Relaxed structures: Pnma ScAlO3(001) on I-42d CuGaS2(110)

2 cells of ScAlO3(001) on 2 of CuGaS2(110), with [010] along [1-10]; the film is strained by +4.5% and +0.1% in the plane and −1.5% along its normal. The learned potential PET-MAD placed the film on the substrate, for up to three pairs of terminations. DFT then relaxed up to 6 Å on each side of the interface, with the rest of the substrate held and the rest of the film rigid, and the same atoms of each slab alone.

The interface (32 Al, 24 Cu, 24 Ga, 96 O, 48 S and 32 Sc atoms), relaxed in r2SCAN+rVV10:
256
Lattice="4.3727 6.0972 0 -8.5019 6.0972 0 0 0 56" pbc="T T F"
S -3.189 2.337 7.344
S -5.254 8.434 7.344
S -7.486 5.406 7.668
S -1.048 5.406 7.668
Cu -1.369 3.237 8.197
Ga -5.573 6.471 8.189
Ga 0.864 6.471 8.189
Cu -3.434 9.334 8.197
Cu -6.149 8.968 9.365
Cu 0.289 8.968 9.365
S -4.242 5.25 9.543
S 2.195 5.25 9.543
Ga -2.126 6.092 9.541
Ga 4.312 6.092 9.541
S 0.088 2.283 9.576
S -1.976 8.38 9.576
S -3.174 2.287 11.41
Ga -1.013 3.061 11.42
S -7.455 5.346 11.427
S -1.018 5.346 11.427
Cu -5.294 6.093 11.405
Cu 1.143 6.093 11.405
S -5.239 8.384 11.41
Ga -3.078 9.158 11.42
Cu 0 0 13.296
S 0.029 2.285 13.298
Ga -4.251 3.049 13.296
Ga 2.186 3.049 13.296
S -4.22 5.337 13.294
S 2.218 5.337 13.294
Cu -2.065 6.097 13.296
S -2.035 8.382 13.298
S -3.187 2.288 15.173
Cu -1.032 3.049 15.172
S -1.003 5.334 15.17
Ga -5.283 6.097 15.172
Ga 1.154 6.097 15.172
S -5.252 8.385 15.173
Cu -3.097 9.146 15.172
S -3.067 11.431 15.17
Ga 0 0 17.047
S 0.031 2.288 17.046
Cu -4.251 3.049 17.047
Cu 2.186 3.049 17.047
S -4.221 5.334 17.049
S 2.216 5.334 17.049
Ga -2.065 6.097 17.047
S -2.033 8.385 17.046
Ga -1.032 3.049 18.923
S -7.438 5.337 18.925
S -1.001 5.337 18.925
Cu -5.283 6.097 18.923
Cu 1.154 6.097 18.923
S -5.254 8.382 18.922
S 1.183 8.382 18.922
Ga -3.097 9.146 18.923
Cu 0 0 20.799
S 0.029 2.285 20.801
Ga -4.251 3.049 20.799
Ga 2.186 3.049 20.799
S -4.22 5.337 20.797
S 2.218 5.337 20.797
Cu -2.065 6.097 20.799
S -2.035 8.382 20.801
S -3.187 2.288 22.677
Cu -1.032 3.049 22.675
S -1.003 5.334 22.673
Ga -5.283 6.097 22.675
Ga 1.154 6.097 22.675
S -5.252 8.385 22.677
Cu -3.097 9.146 22.675
S -3.067 11.431 22.673
S 0.052 2.287 24.525
Cu 2.194 3.076 24.55
S -4.203 5.311 24.525
Ga -2.062 6.122 24.546
Ga 4.358 6.089 24.549
S 2.197 5.351 24.573
S -2.047 8.405 24.561
Cu 0.11 9.127 24.552
Ga -1.089 3.105 26.317
Cu -5.332 6.105 26.301
S -1.01 5.37 26.433
S -5.238 8.357 26.403
S 1.184 8.366 26.427
S -3.082 11.439 26.428
Cu 1.169 6.082 26.499
Ga -3.105 9.157 26.456
S -0.079 2.359 28.201
Ga 2.126 3.013 28.21
Ga -4.18 3.28 28.2
Cu -2.254 6.101 28.161
Cu 4.259 6.157 28.163
S -4.464 5.495 28.313
S -1.901 8.383 28.271
S 2.181 5.244 28.385
O -3.568 3.031 29.951
O -6.092 8.479 29.951
O -1.755 5.584 30.081
O -7.905 5.998 30.088
O 0.53 6.609 30.604
O -3.772 9.578 30.561
Sc 3.18 4.798 30.705
Sc -1.194 7.646 30.738
Sc 0.49 1.806 30.783
Sc -3.616 5.076 30.751
Al -2.623 1.883 30.998
Al -0.351 4.943 31.013
Al -4.685 7.99 30.997
Al -2.481 10.959 31.012
O -1.157 3.168 31.301
O -5.441 6.196 31.347
O 1.255 4.32 31.713
O 2.939 6.684 31.686
O -3.07 7.277 31.68
O -1.38 9.624 31.704
O -0.917 5.762 32.536
O 0.873 8.243 32.535
O -5.206 8.744 32.532
O -3.433 11.218 32.54
O 0.886 1.67 32.728
O -3.357 4.73 32.722
Sc 1.028 6.23 33.16
Sc -3.255 9.234 33.162
Al -4.676 3.357 33.291
Al 1.773 3.369 33.295
Al -2.47 6.396 33.323
Al 3.963 6.385 33.326
Sc -1.752 3.555 33.436
Sc -5.981 6.62 33.433
O 2.652 5.043 33.861
O -1.608 8.072 33.856
O -1.413 1.609 34.229
O 0.206 3.869 34.225
O -5.655 4.669 34.226
O -4.034 6.929 34.23
O -3.561 3.158 34.83
O -1.938 5.405 34.83
O -7.804 6.207 34.833
O -6.19 8.468 34.829
O 0.54 6.547 35.137
O -3.711 9.596 35.137
Sc 0.386 2.038 35.594
Sc -3.865 5.087 35.594
Al -2.548 1.832 35.726
Al -6.799 4.881 35.726
Al -0.359 4.881 35.727
Al -4.61 7.93 35.727
Sc 3.146 4.678 35.86
Sc -1.105 7.726 35.86
O -1.258 3.216 36.317
O -5.509 6.264 36.317
O 1.206 4.34 36.662
O 2.843 6.612 36.66
O -3.044 7.389 36.662
O -1.408 9.66 36.66
O -0.92 5.866 37.219
O 0.718 8.136 37.221
O -5.171 8.914 37.219
O -3.533 11.184 37.221
O 0.866 1.69 37.565
O -3.385 4.739 37.565
Sc 1.02 6.2 38.023
Sc -3.231 9.249 38.023
Al -0.422 0.308 38.155
Al -4.673 3.357 38.155
Al 1.767 3.356 38.154
Al -2.484 6.405 38.154
Sc -1.739 3.562 38.284
Sc -5.99 6.611 38.284
O 2.667 5.024 38.744
O -1.584 8.072 38.744
O -1.438 1.628 39.088
O 0.202 3.897 39.09
O -5.689 4.676 39.088
O -4.049 6.946 39.09
O -3.564 3.151 39.648
O -1.924 5.42 39.645
O -7.815 6.2 39.648
O -6.175 8.468 39.645
O 0.54 6.547 39.991
O -3.711 9.596 39.991
Sc 0.386 2.038 40.448
Sc -3.865 5.087 40.448
Al -2.548 1.832 40.579
Al -6.799 4.881 40.579
Al -0.359 4.881 40.581
Al -4.61 7.93 40.581
Sc 3.146 4.678 40.714
Sc -1.105 7.726 40.714
O -1.258 3.216 41.171
O -5.509 6.264 41.171
O 1.206 4.34 41.516
O 2.843 6.612 41.513
O -3.044 7.389 41.516
O -1.408 9.66 41.513
O -0.92 5.866 42.072
O 0.718 8.136 42.075
O -5.171 8.914 42.072
O -3.533 11.184 42.075
O 0.866 1.69 42.419
O -3.385 4.739 42.419
Sc 1.02 6.2 42.877
Sc -3.231 9.249 42.877
Al -0.422 0.308 43.009
Al -4.673 3.357 43.009
Al 1.767 3.356 43.008
Al -2.484 6.405 43.008
Sc -1.739 3.562 43.138
Sc -5.99 6.611 43.138
O 2.667 5.024 43.598
O -1.584 8.072 43.598
O -1.412 1.641 43.933
O 0.187 3.867 43.935
O -5.663 4.69 43.933
O -4.064 6.916 43.935
O -3.528 3.159 44.495
O -1.931 5.387 44.497
O -7.779 6.208 44.495
O -6.182 8.435 44.497
O 0.522 6.556 44.834
O -3.729 9.605 44.834
Sc 0.38 2.042 45.272
Sc -3.871 5.09 45.272
Al -0.365 4.896 45.439
Al -4.616 7.944 45.439
Al 1.81 7.931 45.437
Al -2.441 10.979 45.437
Sc 3.159 4.668 45.603
Sc -1.092 7.716 45.603
O -1.215 3.188 46.043
O -5.466 6.236 46.043
O 1.196 4.308 46.257
O 2.873 6.644 46.254
O -3.055 7.357 46.257
O -1.378 9.693 46.254
O -0.945 5.885 46.955
O 0.686 8.161 46.952
O -5.196 8.934 46.955
O -3.565 11.21 46.952
O 0.974 1.615 47.637
O -3.276 4.663 47.637
Al 1.705 3.456 47.79
Al 3.839 6.435 47.79
Al -2.546 6.505 47.79
Al -0.412 9.483 47.79
Sc 1.06 6.172 47.855
Sc -3.192 9.22 47.855
Sc -1.478 3.379 48.028
Sc -5.729 6.428 48.028
O 2.701 4.997 48.301
O -1.55 8.045 48.301
O -1.667 1.487 48.657
O 0.253 4.159 48.66
O -5.918 4.535 48.657
O -3.998 7.208 48.66

The strained slab of Pnma ScAlO3(001) alone (32 Al, 96 O and 32 Sc atoms), relaxed in r2SCAN+rVV10:
160
Lattice="4.3727 6.0972 0 -8.5019 6.0972 0 0 0 32" pbc="T T F"
O -3.795 3.026 6.72
O -1.888 5.686 6.72
O -8.047 6.075 6.72
O -6.139 8.736 6.72
O 0.552 6.539 7.067
O -3.699 9.588 7.067
Sc 0.613 1.879 7.334
Sc -3.637 4.927 7.334
Sc 3.176 4.657 7.501
Sc -1.074 7.706 7.501
Al -0.443 4.994 7.588
Al -4.694 8.043 7.587
Al 1.696 7.978 7.588
Al -2.555 11.027 7.587
O -1.166 3.154 7.761
O -5.417 6.203 7.76
O 1.165 4.376 8.408
O 2.797 6.652 8.408
O -3.086 7.425 8.408
O -1.454 9.701 8.408
O -0.943 5.848 9.119
O 0.727 8.177 9.12
O -5.194 8.896 9.119
O -3.523 11.226 9.12
O 0.893 1.677 9.319
O -3.357 4.726 9.319
Sc 1.02 6.204 9.773
Sc -3.231 9.252 9.773
Al -0.453 0.324 9.923
Al -4.704 3.373 9.923
Al 1.744 3.387 9.923
Al -2.507 6.435 9.923
Sc -1.766 3.585 10.091
Sc -6.017 6.633 10.091
O 2.629 5.049 10.531
O -1.622 8.098 10.531
O -1.422 1.649 10.863
O 0.178 3.881 10.863
O -5.673 4.698 10.863
O -4.073 6.929 10.863
O -3.555 3.181 11.431
O -1.957 5.408 11.43
O -7.806 6.23 11.431
O -6.208 8.456 11.43
O 0.522 6.563 11.768
O -3.729 9.612 11.768
Sc 0.368 2.055 12.225
Sc -3.883 5.103 12.225
Al -2.566 1.848 12.356
Al -6.817 4.897 12.356
Al -0.377 4.897 12.358
Al -4.628 7.946 12.358
Sc 3.128 4.694 12.491
Sc -1.123 7.742 12.491
O -1.276 3.232 12.948
O -5.527 6.28 12.948
O 1.188 4.356 13.293
O 2.824 6.628 13.29
O -3.063 7.405 13.293
O -1.427 9.676 13.29
O -0.938 5.882 13.849
O -5.189 8.931 13.849
O 0.7 8.152 13.852
O -3.551 11.2 13.852
O 0.848 1.706 14.196
O -3.403 4.755 14.196
Sc 1.002 6.216 14.653
Sc -3.249 9.265 14.653
Al -0.44 0.324 14.786
Al -4.691 3.373 14.786
Al 1.749 3.372 14.785
Al -2.502 6.421 14.785
Sc -1.757 3.578 14.915
Sc -6.008 6.627 14.915
O 2.649 5.04 15.375
O -1.602 8.088 15.375
O -1.456 1.644 15.719
O 0.184 3.913 15.721
O -5.707 4.692 15.719
O -4.067 6.962 15.721
O -3.582 3.167 16.279
O -1.942 5.436 16.275
O -7.833 6.216 16.279
O -6.193 8.484 16.275
O 0.522 6.563 16.622
O -3.729 9.612 16.622
Sc 0.368 2.055 17.079
Sc -3.883 5.103 17.079
Al -2.566 1.848 17.21
Al -6.817 4.897 17.21
Al -0.377 4.897 17.211
Al -4.628 7.946 17.211
Sc 3.128 4.694 17.344
Sc -1.123 7.742 17.344
O -1.276 3.232 17.802
O -5.527 6.28 17.802
O 1.188 4.356 18.147
O 2.824 6.628 18.144
O -3.063 7.405 18.147
O -1.427 9.676 18.144
O -0.938 5.882 18.703
O 0.7 8.152 18.706
O -5.189 8.931 18.703
O -3.551 11.2 18.706
O 0.848 1.706 19.049
O -3.403 4.755 19.049
Sc 1.002 6.216 19.507
Sc -3.249 9.265 19.507
Al -0.44 0.324 19.64
Al -4.691 3.373 19.64
Al 1.749 3.372 19.639
Al -2.502 6.421 19.639
Sc -1.757 3.578 19.769
Sc -6.008 6.627 19.769
O 2.649 5.04 20.228
O -1.602 8.088 20.228
O -1.43 1.657 20.564
O 0.169 3.883 20.566
O -5.681 4.706 20.564
O -4.082 6.932 20.566
O -3.546 3.175 21.126
O -1.949 5.403 21.127
O -7.797 6.224 21.126
O -6.2 8.452 21.127
O 0.503 6.572 21.464
O -3.748 9.621 21.464
Sc 0.362 2.058 21.903
Sc -3.889 5.106 21.903
Al -0.383 4.912 22.07
Al 1.792 7.947 22.068
Al -4.634 7.96 22.07
Al -2.459 10.995 22.068
Sc 3.141 4.684 22.234
Sc -1.11 7.732 22.234
O -1.233 3.204 22.674
O -5.484 6.252 22.674
O 1.177 4.324 22.888
O 2.854 6.66 22.885
O -3.074 7.373 22.888
O -1.396 9.709 22.885
O -0.963 5.901 23.586
O 0.668 8.178 23.582
O -5.214 8.95 23.586
O -3.583 11.226 23.582
O 0.956 1.631 24.267
O -3.295 4.679 24.267
Al 1.687 3.473 24.421
Al -2.564 6.521 24.421
Al 3.821 6.451 24.421
Al -0.43 9.499 24.421
Sc 1.041 6.188 24.486
Sc -3.21 9.237 24.486
Sc -1.496 3.395 24.659
Sc -5.747 6.444 24.659
O 2.683 5.013 24.932
O -1.568 8.061 24.932
O -1.686 1.503 25.288
O 0.235 4.175 25.291
O -5.937 4.551 25.288
O -4.016 7.224 25.291
